Relaxed crystal structures

Ag8AuTa7F48 (C2/m), relaxed in r2SCAN:
{"group": "C2/m", "cell": {"a": 14.361, "b": 13.636, "c": 9.435, "beta": 90.91}, "sites": [["Au", "2a", 0, 0, 0], ["Ta", "2b", 0, 0.5, 0], ["Ta", "4e", 0.25, 0.25, 0], ["Ta", "2c", 0, 0, 0.5], ["Ta", "2d", 0, 0.5, 0.5], ["Ta", "4f", 0.25, 0.25, 0.5], ["Ag", "4i", 0.2483, 0, 0.2357], ["Ag", "4i", 0.2395, 0, 0.7704], ["Ag", "8j", -0.0022, 0.2468, 0.2342], ["F", "4g", 0, 0.1429, 0], ["F", "4i", 0.1066, 0, 0.1359], ["F", "4i", 0.0932, 0, 0.8486], ["F", "4g", 0, 0.3596, 0], ["F", "4i", 0.4109, 0, 0.1481], ["F", "4i", 0.3998, 0, 0.8652], ["F", "8j", 0.2528, 0.1095, 0.0042], ["F", "8j", 0.3385, 0.2535, 0.1528], ["F", "8j", 0.151, 0.251, 0.131], ["F", "4i", 0.1292, 0, 0.5525], ["F", "8j", 0.0238, 0.0993, 0.3631], ["F", "4i", 0.3709, 0, 0.4466], ["F", "8j", 0.0227, 0.4004, 0.3624], ["F", "8j", 0.121, 0.2499, 0.5446], ["F", "8j", 0.2277, 0.1511, 0.3596], ["F", "8j", 0.2281, 0.3508, 0.3625]]}

Ag8Ta7TeF48 (Amm2), relaxed in r2SCAN:
{"group": "Amm2", "cell": {"a": 9.384, "b": 14.236, "c": 14.135}, "sites": [["Te", "2a", 0, 0, 0.004], ["Ta", "2a", 0, 0, 0.4968], ["Ta", "4d", 0, 0.2554, 0.25], ["Ta", "2b", 0.5, 0, 0.0056], ["Ta", "2b", 0.5, 0, 0.4944], ["Ta", "4e", 0.5, 0.2549, 0.2496], ["Ag", "4c", 0.2326, 0, 0.2497], ["Ag", "4c", 0.2626, 0, 0.7505], ["Ag", "8f", 0.2491, 0.2503, -0.0003], ["F", "2a", 0, 0, 0.1453], ["F", "2a", 0, 0, 0.8666], ["F", "8f", 0.1455, 0.0994, 1.0043], ["F", "2a", 0, 0, 0.3606], ["F", "2a", 0, 0, 0.6311], ["F", "8f", 0.1425, 0.0957, 0.4948], ["F", "4d", 0, 0.2543, 0.3853], ["F", "4d", 0, 0.2555, 0.1147], ["F", "8f", 0.1426, 0.1597, 0.2499], ["F", "8f", 0.1425, 0.3509, 0.2501], ["F", "4e", 0.5, 0.1344, 0.0058], ["F", "4c", 0.3571, 0, 0.1015], ["F", "4c", 0.3582, 0, 0.9088], ["F", "4e", 0.5, 0.1343, 0.4943], ["F", "4c", 0.3572, 0, 0.3982], ["F", "4c", 0.3578, 0, 0.591], ["F", "4e", 0.5, 0.1216, 0.2494], ["F", "4e", 0.5, 0.39, 0.25], ["F", "8f", 0.3576, 0.2565, 0.3461], ["F", "8f", 0.3574, 0.2571, 0.1533]]}

Ag6Ta5TeF36 (Pm), relaxed in r2SCAN:
{"group": "Pm", "cell": {"a": 11.316, "b": 9.469, "c": 13.931, "beta": 109.37}, "sites": [["Te", "1a", 0.0217, 0, 1.0112], ["Te", "1b", 0.0015, 0.5, 0.5043], ["Ta", "1a", 0.0014, 0, 0.5078], ["Ta", "1a", 0.3179, 0, 0.3321], ["Ta", "1a", 0.3574, 0, 0.8287], ["Ta", "1a", 0.6842, 0, 0.6699], ["Ta", "1a", 0.648, 0, 0.1712], ["Ta", "1b", -0.0074, 0.5, -0.0017], ["Ta", "1b", 0.3239, 0.5, 0.3329], ["Ta", "1b", 0.3458, 0.5, 0.8293], ["Ta", "1b", 0.6727, 0.5, 0.6644], ["Ta", "1b", 0.6574, 0.5, 0.1701], ["Ag", "2c", -0.0168, 0.2244, 0.234], ["Ag", "2c", 0.0253, 0.2187, 0.7846], ["Ag", "2c", 0.347, 0.2303, 0.5842], ["Ag", "2c", 0.3173, 0.2564, 0.0752], ["Ag", "2c", 0.6883, 0.2528, 0.9245], ["Ag", "2c", 0.6561, 0.228, 0.4161], ["F", "1a", -0.0041, 0, 0.1634], ["F", "1a", -0.0405, 0, 0.8634], ["F", "2c", 0.1281, 0.1658, -0.0281], ["F", "2c", 0.8879, 0.1382, 0.9905], ["F", "1a", -0.0177, 0, 0.3668], ["F", "1a", 0.0182, 0, 0.6491], ["F", "2c", 0.1281, 0.1418, 0.5314], ["F", "2c", 0.8757, 0.1429, 0.4833], ["F", "1a", 0.3512, 0, 0.4767], ["F", "1a", 0.2841, 0, 0.1883], ["F", "2c", 0.4447, 0.1397, 0.349], ["F", "2c", 0.1966, 0.1439, 0.321], ["F", "1a", 0.3644, 0, 0.9663], ["F", "1a", 0.3455, 0, 0.6871], ["F", "2c", 0.4821, 0.1434, 0.8526], ["F", "2c", 0.2285, 0.1399, 0.7955], ["F", "1a", 0.6954, 0, 0.8088], ["F", "1a", 0.6606, 0, 0.5259], ["F", "2c", 0.8087, 0.1428, 0.689], ["F", "2c", 0.5566, 0.1409, 0.643], ["F", "1a", 0.6642, 0, 0.3138], ["F", "1a", 0.6422, 0, 0.0336], ["F", "2c", 0.7744, 0.1423, 0.2023], ["F", "2c", 0.5216, 0.1415, 0.1483], ["F", "1b", 0.1723, 0.5, 0.5346], ["F", "1b", 0.8304, 0.5, 0.4718], ["F", "2c", 0.0161, 0.3638, 0.6012], ["F", "2c", -0.0129, 0.3636, 0.407], ["F", "1b", 0.165, 0.5, 0.0091], ["F", "1b", 0.8195, 0.5, 0.9896], ["F", "2c", 0.027, 0.3578, 0.1013], ["F", "2c", -0.0494, 0.363, 0.8924], ["F", "1b", 0.5008, 0.5, 0.364], ["F", "1b", 0.1472, 0.5, 0.306], ["F", "2c", 0.3415, 0.3585, 0.4348], ["F", "2c", 0.3053, 0.3589, 0.2309], ["F", "1b", 0.5238, 0.5, 0.8649], ["F", "1b", 0.1678, 0.5, 0.796], ["F", "2c", 0.359, 0.357, 0.9287], ["F", "2c", 0.3312, 0.3603, 0.7268], ["F", "1b", 0.8488, 0.5, 0.6933], ["F", "1b", 0.4946, 0.5, 0.6289], ["F", "2c", 0.6863, 0.3589, 0.7654], ["F", "2c", 0.6576, 0.3585, 0.5626], ["F", "1b", 0.8359, 0.5, 0.2062], ["F", "1b", 0.4791, 0.5, 0.1341], ["F", "2c", 0.6707, 0.3605, 0.2725], ["F", "2c", 0.6455, 0.3567, 0.071]]}
